Relaxed point defects in Cs2BiS2 (Pc)

Each is one defect in a periodic cell, named by the atoms that it adds and removes. Nearby atoms may have rearranged, and its site needn't be the most stable one. Unless it was free, the lattice is the bulk crystal's, which may come from another functional.

One Bi vacancy (Bi11Cs24S24, net moment 1 μB), relaxed in r2SCAN+rVV10:
59
Lattice="0 11.2634 0 -10.1709 22.5268 7.8183 6.399 22.5268 15.1894" pbc="T T T"
Bi -2.686 13.09 2.236
Cs -0.365 9.885 3.406
Cs -0.392 15.871 4.442
S -2.856 13.408 4.72
S -2.56 18.655 4.864
Bi -3.52 20.81 5.746
Bi -6.217 19.358 6.134
Cs -4.289 16.027 6.273
S 1.189 21.437 6.51
Cs -5.67 23.694 6.751
S -7.826 21.036 7.096
S 1.574 15.222 7.412
Cs -1.104 23.81 7.581
S -7.472 26.465 7.63
Cs -0.62 18.705 7.758
S -3.413 20.764 8.272
Cs -9.693 29.414 8.252
S -1.928 26.961 8.947
Cs 3.788 17.913 9.448
Bi 3.987 25.357 9.639
Bi 0.474 26.784 9.679
Cs -4.767 28.97 9.744
Cs 2.655 21.924 9.768
Bi -7.509 26.117 10.138
Cs -6.313 33.012 10.16
S -5.188 25.276 10.734
S -8.863 35.335 10.685
S 0.451 24.477 10.783
S 0.909 19.207 10.92
Cs -1.592 32.753 11.194
S -7.894 30.061 11.43
S 4.925 24.311 11.749
Cs -2.173 26.419 12.424
S 5.139 29.494 12.625
S -3.481 29.93 12.794
Cs 2.987 26.969 13.253
Bi 3.468 31.245 13.325
Bi 0.602 30.015 13.367
Cs -5.932 38.825 13.395
Bi -4.506 32.056 13.625
Cs -6.9 35.171 13.638
Bi -7.374 42.133 13.763
Cs 1.935 34.726 13.877
S -0.291 32.131 14.395
S 0.065 37.421 15.295
S 4.13 31.961 15.658
Cs -2.41 34.885 15.866
Cs -2.133 40.569 15.99
S -4.566 43.204 16.119
S -4.266 37.768 16.273
S 4.534 26.508 16.42
Cs 2.364 29.143 16.959
Cs 1.133 32.68 17.57
Bi 0.917 36.918 17.655
S -0.682 35.268 18.711
S -0.605 41.308 18.994
Cs -3.179 43.723 19.351
Cs -2.625 38.166 19.559
Cs -3.583 46.39 22.637
